Relaxed structures: amorphous Si0.8Ti0.2O1.45N0.36 on GaN

The learned potential PET-MAD made the insulator by melting and quenching. DFT then relaxed each cell, the stacks only partly.

A periodic stack with two interfaces, and hydrogen caps where the channel is cut (Ga120H18N138O72Si36Ti9), relaxed in r2SCAN:
393
Lattice="9.5674 5.5237 0 -9.5674 5.5237 0 0 0 48.4456" pbc="T T T"
Ga -1.639 8.302 0.036
Ga 1.6 8.338 -0.003
Ga 1.539 2.76 0.077
Ga 4.729 2.772 0.062
Ga -0.026 5.512 0.084
Ga -1.635 2.732 0.238
N -1.667 4.608 0.58
N 4.734 4.613 0.635
N -8.017 4.656 0.647
N 6.348 7.305 0.611
N -0.019 7.377 0.597
N 3.181 7.355 0.598
N -0.049 1.811 0.678
N 3.139 1.859 0.67
N -4.809 4.601 0.662
N 1.535 4.611 0.729
N 7.907 4.586 0.679
N -3.221 7.378 0.651
Ga 0.004 1.827 2.629
Ga 3.186 1.84 2.604
Ga -7.976 4.617 2.586
Ga -4.788 4.604 2.586
Ga -1.61 4.616 2.607
Ga 1.597 4.606 2.634
Ga 4.781 4.607 2.581
Ga 7.959 4.604 2.597
Ga 6.359 7.342 2.593
Ga -3.193 7.37 2.596
Ga 0.001 7.376 2.586
Ga 3.191 7.362 2.566
N 0 0 3.237
N -4.784 2.762 3.237
N -1.595 2.762 3.237
N 1.595 2.762 3.237
N 4.784 2.762 3.237
N -6.378 5.524 3.237
N -3.189 5.524 3.237
N 0 5.524 3.237
N 3.189 5.524 3.237
N 6.378 5.524 3.237
N -1.595 8.286 3.237
N 1.595 8.286 3.237
Ga 0 0 5.194
Ga -4.784 2.762 5.194
Ga -1.595 2.762 5.194
Ga 1.595 2.762 5.194
Ga 4.784 2.762 5.194
Ga -6.378 5.524 5.194
Ga -3.189 5.524 5.194
Ga 0 5.524 5.194
Ga 3.189 5.524 5.194
Ga 6.378 5.524 5.194
Ga -1.595 8.286 5.194
Ga 1.595 8.286 5.194
N -3.189 1.841 5.835
N 0 1.841 5.835
N 3.189 1.841 5.835
N -7.973 4.603 5.835
N -4.784 4.603 5.835
N -1.595 4.603 5.835
N 1.595 4.603 5.835
N 4.784 4.603 5.835
N 7.973 4.603 5.835
N -3.189 7.365 5.835
N 0 7.365 5.835
N 3.189 7.365 5.835
Ga -3.189 1.841 7.792
Ga 0 1.841 7.792
Ga 3.189 1.841 7.792
Ga -7.973 4.603 7.792
Ga -4.784 4.603 7.792
Ga -1.595 4.603 7.792
Ga 1.595 4.603 7.792
Ga 4.784 4.603 7.792
Ga 7.973 4.603 7.792
Ga -3.189 7.365 7.792
Ga 0 7.365 7.792
Ga 3.189 7.365 7.792
N 0 0 8.432
N -4.784 2.762 8.432
N -1.595 2.762 8.432
N 1.595 2.762 8.432
N 4.784 2.762 8.432
N -6.378 5.524 8.432
N -3.189 5.524 8.432
N 0 5.524 8.432
N 3.189 5.524 8.432
N 6.378 5.524 8.432
N -1.595 8.286 8.432
N 1.595 8.286 8.432
Ga 0 0 10.389
Ga -4.784 2.762 10.389
Ga -1.595 2.762 10.389
Ga 1.595 2.762 10.389
Ga 4.784 2.762 10.389
Ga -6.378 5.524 10.389
Ga -3.189 5.524 10.389
Ga 0 5.524 10.389
Ga 3.189 5.524 10.389
Ga 6.378 5.524 10.389
Ga -1.595 8.286 10.389
Ga 1.595 8.286 10.389
N -3.189 1.841 11.029
N 0 1.841 11.029
N 3.189 1.841 11.029
N -7.973 4.603 11.029
N -4.784 4.603 11.029
N -1.595 4.603 11.029
N 1.595 4.603 11.029
N 4.784 4.603 11.029
N 7.973 4.603 11.029
N -3.189 7.365 11.029
N 0 7.365 11.029
N 3.189 7.365 11.029
H -3.189 1.841 12.049
H 0 1.841 12.049
H 3.189 1.841 12.049
H -7.973 4.603 12.049
H -1.595 4.603 12.049
H 4.784 4.603 12.049
H -3.189 7.365 12.049
H 0 7.365 12.049
H 3.189 7.365 12.049
H -3.189 1.841 16.009
H 0 1.841 16.009
H 3.189 1.841 16.009
H -7.973 4.603 16.009
H -1.595 4.603 16.009
H 4.784 4.603 16.009
H -3.189 7.365 16.009
H 0 7.365 16.009
H 3.189 7.365 16.009
N -3.189 1.841 17.029
N 0 1.841 17.029
N 3.189 1.841 17.029
N -7.973 4.603 17.029
N -4.784 4.603 17.029
N -1.595 4.603 17.029
N 1.595 4.603 17.029
N 4.784 4.603 17.029
N 7.973 4.603 17.029
N -3.189 7.365 17.029
N 0 7.365 17.029
N 3.189 7.365 17.029
Ga 0 0 17.669
Ga -4.784 2.762 17.669
Ga -1.595 2.762 17.669
Ga 1.595 2.762 17.669
Ga 4.784 2.762 17.669
Ga -6.378 5.524 17.669
Ga -3.189 5.524 17.669
Ga 0 5.524 17.669
Ga 3.189 5.524 17.669
Ga 6.378 5.524 17.669
Ga -1.595 8.286 17.669
Ga 1.595 8.286 17.669
N 0 0 19.626
N -4.784 2.762 19.626
N -1.595 2.762 19.626
N 1.595 2.762 19.626
N 4.784 2.762 19.626
N -6.378 5.524 19.626
N -3.189 5.524 19.626
N 0 5.524 19.626
N 3.189 5.524 19.626
N 6.378 5.524 19.626
N -1.595 8.286 19.626
N 1.595 8.286 19.626
Ga -3.189 1.841 20.266
Ga 0 1.841 20.266
Ga 3.189 1.841 20.266
Ga -7.973 4.603 20.266
Ga -4.784 4.603 20.266
Ga -1.595 4.603 20.266
Ga 1.595 4.603 20.266
Ga 4.784 4.603 20.266
Ga 7.973 4.603 20.266
Ga -3.189 7.365 20.266
Ga 0 7.365 20.266
Ga 3.189 7.365 20.266
N -3.189 1.841 22.223
N 0 1.841 22.223
N 3.189 1.841 22.223
N -7.973 4.603 22.223
N -4.784 4.603 22.223
N -1.595 4.603 22.223
N 1.595 4.603 22.223
N 4.784 4.603 22.223
N 7.973 4.603 22.223
N -3.189 7.365 22.223
N 0 7.365 22.223
N 3.189 7.365 22.223
Ga 0 0 22.863
Ga -4.784 2.762 22.863
Ga -1.595 2.762 22.863
Ga 1.595 2.762 22.863
Ga 4.784 2.762 22.863
Ga -6.378 5.524 22.863
Ga -3.189 5.524 22.863
Ga 0 5.524 22.863
Ga 3.189 5.524 22.863
Ga 6.378 5.524 22.863
Ga -1.595 8.286 22.863
Ga 1.595 8.286 22.863
N 0 0 24.82
N -4.784 2.762 24.82
N -1.595 2.762 24.82
N 1.595 2.762 24.82
N 4.784 2.762 24.82
N -6.378 5.524 24.82
N -3.189 5.524 24.82
N 0 5.524 24.82
N 3.189 5.524 24.82
N 6.378 5.524 24.82
N -1.595 8.286 24.82
N 1.595 8.286 24.82
Ga 3.197 1.855 25.435
Ga -4.777 4.61 25.449
Ga 7.967 4.601 25.446
Ga 1.594 10.117 25.438
Ga -0.01 1.848 25.459
Ga -1.587 4.607 25.458
Ga 1.592 4.61 25.47
Ga 4.796 4.608 25.527
Ga 6.377 7.345 25.496
Ga -3.197 7.371 25.471
Ga 0.017 7.369 25.474
Ga 3.195 7.352 25.489
N -0.043 1.838 27.422
N 3.195 1.881 27.358
N -7.956 4.603 27.373
N -4.782 4.647 27.408
N -1.576 4.623 27.367
N 1.576 4.599 27.395
N 3.244 7.341 27.441
N -3.181 7.397 27.416
N 0.082 7.404 27.425
N -1.557 10.098 27.381
N 4.857 4.615 27.474
N 6.374 7.308 27.473
Ga -6.399 5.596 27.907
Ga 0.004 11.026 27.946
Ga -4.756 2.782 28.006
Ga 1.579 2.769 27.969
Ga -1.556 8.265 27.971
Ga -1.626 2.802 28.051
Ga 0.028 5.537 28.07
Ga -3.156 5.571 28.051
Ga 1.691 8.292 28.109
Ga 4.787 2.784 28.151
Ga 6.466 5.447 28.218
Ga 3.211 5.48 28.187
O 1.556 2.279 29.788
O -2.093 2.929 29.809
O -0.204 5.87 29.839
O 4.48 2.626 29.917
O -4.684 3.523 29.901
N 2.906 5.077 29.928
O -6.807 5.545 29.884
N -2.917 5.596 29.932
O -1.5 8.162 29.922
O 2.298 8.538 29.859
O 0.112 10.876 29.876
O 7.076 5.039 29.967
Si 1.328 0.813 30.501
Si -6.221 4.046 30.458
Si -3.077 3.989 30.495
Si -1.535 6.482 30.478
Ti 3.08 3.538 30.702
Si -1.303 9.761 30.725
O -5.881 4.467 31.936
O 1.09 1.084 32.038
O -3 3.803 32.11
O -1.584 6.348 32.066
N -0.72 9.452 32.18
O 2.26 3.384 32.36
O -0.396 3.314 32.539
Si 1.021 2.524 32.964
O 4.875 7.306 33.085
Si -1.803 3.537 33.271
Ti -5.382 3.415 33.364
Si -2.041 6.469 33.606
O -3.54 7.134 33.741
Si -0.797 9.138 33.806
O 2.54 8.579 33.874
O -2.183 2.14 34.047
O -1.08 7.566 34.249
O 7.573 4.584 34.356
N -2.043 4.901 34.36
Si 5.831 7.385 34.442
N 1.054 2.243 34.583
O 0.406 9.314 34.925
N -4.288 3.463 34.951
O -5.79 7.541 35.007
O 2.807 4.392 35.242
Si -4.219 7.506 35.168
Si 1.817 8.607 35.312
Si 2.375 2.78 35.359
N 5.466 6.017 35.362
Si 6.622 4.781 35.615
Si -3.204 4.602 35.666
Ti 3.537 5.815 35.941
O 2.21 7.121 35.926
O -3.638 8.843 35.911
O -3.875 6.141 36.062
O -7.117 4.123 36.363
O 7.668 5.275 36.846
O 2.221 2.599 37.007
Si -0.61 0.605 37.242
N -2.947 4.284 37.299
O -0.71 2.186 37.486
O 4.135 5.216 37.566
Si -7.368 4.793 37.803
N -8.762 5.733 37.906
O -6.045 5.704 38.04
Ti -4.255 5.679 38.156
Ti 1.031 2.555 38.262
O 5.97 7.363 38.639
Si -3.052 3.385 38.713
O 1.311 4.392 38.781
O -3.797 7.303 38.901
O 2.213 9.092 38.894
Ti 4.899 5.944 39
O -4.132 4.391 39.458
O -1.76 3.402 39.723
N 3.274 6.587 39.67
Si 1.92 5.454 39.816
O 1.769 1.958 39.913
N 5.737 4.376 40.026
Si 2.226 7.955 40.004
N 0.917 6.767 40.247
Si -3.913 8.172 40.247
Si 2.641 2.682 41.012
O -5.368 7.899 40.992
O 2.452 4.361 41.072
Si -1.524 3.85 41.255
Si 6.489 5.112 41.315
O -2.755 7.795 41.297
O -1.288 5.417 41.492
O -0.118 3.081 41.621
N 1.919 8.637 41.597
O 7.928 4.605 41.808
Si 0.829 7.289 41.866
N 5.887 6.427 41.992
O -2.652 3.356 42.296
Si -2.046 6.657 42.286
O -0.611 7.625 42.433
Si 0.376 1.796 42.508
O -6.098 5.292 42.452
N -8.812 5.614 42.493
O -3.527 5.878 42.505
O 1.995 2.46 42.573
Si -7.504 4.496 42.597
O 1.713 6.204 42.784
Si -2.779 1.899 42.987
Ti 2.301 4.579 43.122
Si 8.73 5.245 43.075
N -1.132 1.394 43.3
Si -4.785 5.533 43.378
O 3.92 4.463 44.007
O -1.816 6.496 44.106
O 1.886 9.526 44.153
O -4.656 4.266 44.383
O -4.972 6.777 44.448
O -1.324 9.909 44.392
O 1.146 4.262 44.505
O 6.079 7.488 44.454
O 0.71 7.358 44.958
O 3.472 7.634 44.998
Si -4.634 2.851 45.138
Si 2.012 8.333 45.211
Ti -0.905 6.864 45.501
Ti 4.488 4.466 45.725
Si 7.87 4.566 45.965
Si -4.799 6.608 46.033
Si 1.339 4.427 46.09
N 6.25 5.005 46.421
O -1.486 8.461 46.548
O 4.642 2.681 46.59
N 2.908 5.048 46.58
O 0.048 5.426 46.624
O -3.334 6.07 46.588
O -4.267 3.01 46.698
O 8.97 5.494 46.689
O -6.014 5.799 46.692
O 1.877 8.802 46.733
O 1.092 3 46.785
Ga 6.33 5.462 48.311
Ga -4.799 2.78 48.402
Ga -6.407 5.527 48.432
Ga -3.282 5.543 48.371
Ga 3.114 5.495 48.43
Ga 9.491 5.502 48.433

A periodic stack with two interfaces, and hydrogen caps where the channel is cut (Ga120H18N138O72Si36Ti9), relaxed in r2SCAN:
393
Lattice="9.5674 5.5237 0 -9.5674 5.5237 0 0 0 46.966" pbc="T T T"
Ga 6.35 5.511 0.017
Ga -4.791 8.226 0.001
Ga 4.77 8.237 0.013
Ga 1.536 8.368 0.022
Ga -1.522 2.77 0.068
Ga -6.33 5.422 0.053
Ga -9.538 5.515 0.081
Ga -1.633 8.262 0.083
N 1.523 4.582 0.544
N -3.153 1.833 0.604
N -1.587 4.606 0.638
N 4.775 4.557 0.633
N -3.207 7.281 0.597
N 3.123 7.327 0.574
N -1.594 10.114 0.643
N 0.035 1.833 0.699
N -4.759 4.531 0.72
N -7.955 4.643 0.742
N -6.342 7.313 0.681
N -0.017 7.382 0.657
Ga 1.574 4.6 2.538
Ga -3.183 1.845 2.582
Ga 0.009 1.844 2.618
Ga -7.967 4.613 2.643
Ga -4.776 4.6 2.616
Ga -1.595 4.612 2.578
Ga 4.78 4.593 2.588
Ga 7.974 4.604 2.6
Ga -3.2 7.344 2.573
Ga -6.375 7.358 2.603
Ga 0.001 7.361 2.599
Ga 3.177 7.359 2.564
N 0 0 3.237
N -4.784 2.762 3.237
N -1.595 2.762 3.237
N 1.595 2.762 3.237
N 4.784 2.762 3.237
N -6.378 5.524 3.237
N -3.189 5.524 3.237
N 0 5.524 3.237
N 3.189 5.524 3.237
N 6.378 5.524 3.237
N -1.595 8.286 3.237
N 1.595 8.286 3.237
Ga 0 0 5.194
Ga -4.784 2.762 5.194
Ga -1.595 2.762 5.194
Ga 1.595 2.762 5.194
Ga 4.784 2.762 5.194
Ga -6.378 5.524 5.194
Ga -3.189 5.524 5.194
Ga 0 5.524 5.194
Ga 3.189 5.524 5.194
Ga 6.378 5.524 5.194
Ga -1.595 8.286 5.194
Ga 1.595 8.286 5.194
N -3.189 1.841 5.835
N 0 1.841 5.835
N 3.189 1.841 5.835
N -7.973 4.603 5.835
N -4.784 4.603 5.835
N -1.595 4.603 5.835
N 1.595 4.603 5.835
N 4.784 4.603 5.835
N 7.973 4.603 5.835
N -3.189 7.365 5.835
N 0 7.365 5.835
N 3.189 7.365 5.835
Ga -3.189 1.841 7.792
Ga 0 1.841 7.792
Ga 3.189 1.841 7.792
Ga -7.973 4.603 7.792
Ga -4.784 4.603 7.792
Ga -1.595 4.603 7.792
Ga 1.595 4.603 7.792
Ga 4.784 4.603 7.792
Ga 7.973 4.603 7.792
Ga -3.189 7.365 7.792
Ga 0 7.365 7.792
Ga 3.189 7.365 7.792
N 0 0 8.432
N -4.784 2.762 8.432
N -1.595 2.762 8.432
N 1.595 2.762 8.432
N 4.784 2.762 8.432
N -6.378 5.524 8.432
N -3.189 5.524 8.432
N 0 5.524 8.432
N 3.189 5.524 8.432
N 6.378 5.524 8.432
N -1.595 8.286 8.432
N 1.595 8.286 8.432
Ga 0 0 10.389
Ga -4.784 2.762 10.389
Ga -1.595 2.762 10.389
Ga 1.595 2.762 10.389
Ga 4.784 2.762 10.389
Ga -6.378 5.524 10.389
Ga -3.189 5.524 10.389
Ga 0 5.524 10.389
Ga 3.189 5.524 10.389
Ga 6.378 5.524 10.389
Ga -1.595 8.286 10.389
Ga 1.595 8.286 10.389
N -3.189 1.841 11.029
N 0 1.841 11.029
N 3.189 1.841 11.029
N -7.973 4.603 11.029
N -4.784 4.603 11.029
N -1.595 4.603 11.029
N 1.595 4.603 11.029
N 4.784 4.603 11.029
N 7.973 4.603 11.029
N -3.189 7.365 11.029
N 0 7.365 11.029
N 3.189 7.365 11.029
H -3.189 1.841 12.049
H 0 1.841 12.049
H 3.189 1.841 12.049
H -7.973 4.603 12.049
H -1.595 4.603 12.049
H 4.784 4.603 12.049
H -3.189 7.365 12.049
H 0 7.365 12.049
H 3.189 7.365 12.049
H -3.189 1.841 16.009
H 0 1.841 16.009
H 3.189 1.841 16.009
H -7.973 4.603 16.009
H -1.595 4.603 16.009
H 4.784 4.603 16.009
H -3.189 7.365 16.009
H 0 7.365 16.009
H 3.189 7.365 16.009
N -3.189 1.841 17.029
N 0 1.841 17.029
N 3.189 1.841 17.029
N -7.973 4.603 17.029
N -4.784 4.603 17.029
N -1.595 4.603 17.029
N 1.595 4.603 17.029
N 4.784 4.603 17.029
N 7.973 4.603 17.029
N -3.189 7.365 17.029
N 0 7.365 17.029
N 3.189 7.365 17.029
Ga 0 0 17.669
Ga -4.784 2.762 17.669
Ga -1.595 2.762 17.669
Ga 1.595 2.762 17.669
Ga 4.784 2.762 17.669
Ga -6.378 5.524 17.669
Ga -3.189 5.524 17.669
Ga 0 5.524 17.669
Ga 3.189 5.524 17.669
Ga 6.378 5.524 17.669
Ga -1.595 8.286 17.669
Ga 1.595 8.286 17.669
N 0 0 19.626
N -4.784 2.762 19.626
N -1.595 2.762 19.626
N 1.595 2.762 19.626
N 4.784 2.762 19.626
N -6.378 5.524 19.626
N -3.189 5.524 19.626
N 0 5.524 19.626
N 3.189 5.524 19.626
N 6.378 5.524 19.626
N -1.595 8.286 19.626
N 1.595 8.286 19.626
Ga -3.189 1.841 20.266
Ga 0 1.841 20.266
Ga 3.189 1.841 20.266
Ga -7.973 4.603 20.266
Ga -4.784 4.603 20.266
Ga -1.595 4.603 20.266
Ga 1.595 4.603 20.266
Ga 4.784 4.603 20.266
Ga 7.973 4.603 20.266
Ga -3.189 7.365 20.266
Ga 0 7.365 20.266
Ga 3.189 7.365 20.266
N -3.189 1.841 22.223
N 0 1.841 22.223
N 3.189 1.841 22.223
N -7.973 4.603 22.223
N -4.784 4.603 22.223
N -1.595 4.603 22.223
N 1.595 4.603 22.223
N 4.784 4.603 22.223
N 7.973 4.603 22.223
N -3.189 7.365 22.223
N 0 7.365 22.223
N 3.189 7.365 22.223
Ga 0 0 22.863
Ga -4.784 2.762 22.863
Ga -1.595 2.762 22.863
Ga 1.595 2.762 22.863
Ga 4.784 2.762 22.863
Ga -6.378 5.524 22.863
Ga -3.189 5.524 22.863
Ga 0 5.524 22.863
Ga 3.189 5.524 22.863
Ga 6.378 5.524 22.863
Ga -1.595 8.286 22.863
Ga 1.595 8.286 22.863
N 0 0 24.82
N -4.784 2.762 24.82
N -1.595 2.762 24.82
N 1.595 2.762 24.82
N 4.784 2.762 24.82
N -6.378 5.524 24.82
N -3.189 5.524 24.82
N 0 5.524 24.82
N 3.189 5.524 24.82
N 6.378 5.524 24.82
N -1.595 8.286 24.82
N 1.595 8.286 24.82
Ga 0.015 1.849 25.385
Ga -6.372 7.364 25.402
Ga -3.193 7.372 25.383
Ga 0.006 7.384 25.445
Ga -4.792 4.59 25.458
Ga -1.566 4.582 25.493
Ga 1.591 4.607 25.452
Ga 4.808 4.612 25.514
Ga 7.956 4.606 25.496
Ga 3.18 7.389 25.515
Ga 1.571 10.129 25.471
Ga 6.351 7.359 25.574
N 0.134 1.944 27.24
N -3.224 7.338 27.292
N -6.315 7.36 27.306
N -0.014 7.43 27.339
N -8.026 4.649 27.404
N -4.792 4.613 27.446
N 1.606 4.658 27.417
N -1.627 10.095 27.429
N 4.825 4.621 27.538
N 3.145 7.414 27.527
N -1.535 4.573 27.59
N 6.291 7.411 27.56
Ga -3.165 5.517 27.824
Ga 1.676 2.796 27.936
Ga -6.422 5.548 27.911
Ga 3.213 5.551 27.91
Ga -0.054 0.112 28.006
Ga -4.76 8.275 27.96
Ga -1.625 8.261 27.955
Ga -1.502 2.589 28.108
Ga 0.052 5.647 28.101
Ga 1.495 8.313 28.221
Ga -4.855 2.822 28.323
Ga 6.577 5.603 28.482
N -1.136 1.064 29.242
O 2.348 2.808 29.635
O 0.691 6.474 29.628
O -1.973 7.573 29.596
O -6.522 5.73 29.858
O -4.672 7.613 29.884
O 1.534 9.082 29.891
N -5.331 3.259 30.147
O 6.155 5.199 30.242
Si -6.274 7.321 30.403
Si -6.74 4.129 30.646
Si -3.123 7.282 30.641
O 0.249 4.326 30.871
O -3.15 5.687 30.947
Ti -1.549 1.045 31.027
O -2.928 2.337 30.987
O 2.636 5.57 31.026
Si 1.019 5.75 31.02
Si -4.405 2.706 31.489
O 8.261 4.942 31.649
O -0.17 1.958 31.892
O -2.978 8.172 31.934
O 3.056 1.835 31.957
Ti 6.467 4.441 32.033
Si -0.228 3.525 32.218
O 4.461 6.993 32.222
O 4.611 4.352 32.292
N -6.97 4.452 32.315
Si 3.663 5.613 32.308
Si -3.02 4.964 32.446
O 0.597 6.347 32.505
O -1.685 4.107 32.568
N -4.346 3.955 32.697
Ti -7.429 6.191 33.043
N 0.759 3.898 33.537
O -3.007 6.173 33.469
Si -5.766 4.305 33.611
O 6.804 5.229 33.733
O 2.811 5.686 33.691
Si 1.19 5.533 33.831
O 0.962 1.292 34.281
N -6.048 5.899 34.299
O 3.487 8.68 34.719
Si 1.137 2.811 34.806
O 5.578 7.178 34.919
Si -2.98 6.464 35.042
Si 6.578 5.925 35.145
N 2.788 3.158 35.26
O -1.514 7.019 35.379
Si -5.766 7.243 35.415
O -4.159 7.532 35.357
N 0.98 5.802 35.509
O -3.264 5.024 35.727
Si 4.329 7.75 35.769
O 0.138 2.999 36.064
N 7.861 6.417 36.224
Si -0.158 6.847 36.244
Ti 2.636 4.871 36.307
O 5.995 4.881 36.328
O 3.547 6.463 36.402
O 0.421 8.366 36.469
Si -0.98 2.244 36.957
O -4.68 3.188 36.962
O -6.09 6.841 36.96
Si -3.41 4.191 37.109
O -2.061 3.368 37.397
Si 7.141 5.364 37.408
O -0.611 6.318 37.721
O -8.512 5.057 37.83
Si 0.119 9.273 37.783
O -1.455 9.696 37.882
N 2.722 3.868 38.035
O -0.283 1.714 38.329
Si 3.306 2.235 38.289
O -3.614 5.295 38.257
O 6.569 6.195 38.667
Si 0.842 0.714 38.935
O 1.53 6.054 39.082
Si 0.072 6.786 39.123
O 0.386 8.361 39.092
O 2.172 1.56 39.205
O -4.87 7.478 39.153
Si 2.205 4.643 39.499
Si -4.364 5.964 39.502
O -5.587 5.013 39.981
Si 6.563 6.804 40.172
O -3.853 2.662 40.267
O 3.581 4.773 40.331
O -9.092 5.548 40.347
O -0.988 6.536 40.313
O 1.086 4.05 40.569
O -3.384 5.859 40.806
O -1.577 1.506 40.853
O 2.98 8.119 41.007
Ti -5.136 3.654 41.085
O 5.868 5.646 41.061
Si -1.94 6.058 41.542
Si 4.495 5.116 41.613
Ti -0.378 0.548 41.861
O 1.12 6.389 41.876
Si 0.687 4.794 41.976
Si 2.464 7.222 42.241
N -1.02 4.803 42.328
O 7.78 5.137 42.743
N 3.635 6.115 42.701
N 4.543 3.86 42.816
O -4.791 4.053 42.856
N -2.477 6.998 42.921
O -0.03 2.009 42.962
O -5.852 6.801 43.004
O -8.644 5.089 43.143
O 1.679 4.244 43.175
Ti -4.335 7.75 43.315
O -0.326 8.413 43.334
O 2.245 8.215 43.497
Si 3.196 4.742 43.636
Si 1.033 9.192 43.85
Si -1.287 7.37 44.111
Ti -1.578 4.619 44.21
Ti 7.846 4.777 44.425
Si 0.189 1.881 44.532
Si -4.819 4.188 44.486
Si -6.403 6.744 44.552
N -3.275 4.844 45.011
N -0.648 6.044 45.01
N 1.76 1.996 45.135
N -6.11 5.197 45.131
O 6.385 5.397 45.146
O -5.04 7.724 45.11
O -0.523 0.535 45.25
O -0.823 3.075 45.196
O 3.227 4.884 45.206
O 4.627 8.261 45.183
O -2.037 8.432 45.168
O 0.798 9.135 45.459
Ga 1.656 2.692 46.946
Ga -3.218 5.402 46.863
Ga 3.164 5.463 46.921
Ga -0.07 5.595 46.851
